Relaxed point defects in Sr3S2As2Zn2 (R-3m)

Each is one defect in a periodic cell, named by the atoms that it adds and removes. Nearby atoms may have rearranged, and its site needn't be the most stable one. Unless it was free, the lattice is the bulk crystal's, which may come from another functional.

One S vacancy (As14S13Sr21Zn14), relaxed in r2SCAN+rVV10:
62
Lattice="10.5452 -3.653 0 -8.4362 -7.306 0 -16.8724 -19.4826 -14.2077" pbc="T T T"
Sr -16.873 -26.79 -14.206
Sr -18.983 -23.134 -14.206
Sr -14.761 -23.135 -14.205
S -18.98 -25.57 -12.46
S -14.764 -25.571 -12.46
S -10.538 -25.573 -12.464
S -16.872 -21.918 -12.459
S -12.66 -21.922 -12.464
S -8.436 -21.91 -12.464
S -14.762 -18.265 -12.458
Sr -12.653 -24.355 -10.713
Sr -18.98 -20.697 -10.712
Sr -14.764 -20.699 -10.712
Sr -10.547 -20.701 -10.713
Sr -6.325 -20.701 -10.712
Sr -12.654 -17.048 -10.712
Sr -8.436 -17.047 -10.714
As -12.652 -19.484 -8.751
As -8.435 -19.482 -8.752
As -10.545 -15.828 -8.752
As -6.326 -15.832 -8.751
As -2.11 -15.829 -8.75
As -16.871 -19.482 -8.75
As -14.761 -15.83 -8.75
Zn -14.761 -18.266 -8.035
Zn -10.543 -18.264 -8.035
Zn -6.325 -18.267 -8.034
Zn -12.651 -14.611 -8.033
Zn -8.435 -14.612 -8.036
Zn -4.219 -14.612 -8.033
Zn 0.001 -14.612 -8.036
Zn -14.762 -15.83 -6.171
Zn -10.545 -15.829 -6.174
Zn -6.331 -15.832 -6.173
Zn -2.112 -15.826 -6.172
Zn -8.438 -12.176 -6.166
Zn -4.219 -12.175 -6.173
Zn -0.003 -12.177 -6.174
As -12.652 -14.609 -5.451
As -8.437 -14.611 -5.457
As -4.224 -14.61 -5.451
As -0.001 -14.612 -5.457
As -6.328 -10.96 -5.456
As -2.11 -10.958 -5.456
As 2.108 -10.964 -5.451
Sr -6.325 -13.396 -3.496
Sr -2.105 -13.395 -3.492
Sr -8.436 -9.738 -3.497
Sr -4.221 -9.745 -3.492
Sr -0.002 -9.737 -3.492
Sr 4.217 -9.741 -3.492
Sr -2.113 -6.09 -3.496
S 0.002 -12.176 -1.748
S -6.328 -8.525 -1.747
S -2.111 -8.523 -1.748
S 2.108 -8.522 -1.747
S -4.217 -4.871 -1.748
S 4.218 -4.873 -1.747
Sr -4.218 -7.304 0
Sr 4.217 -7.307 0
Sr 6.327 -3.653 -0.002
Sr 0.002 -0.001 0
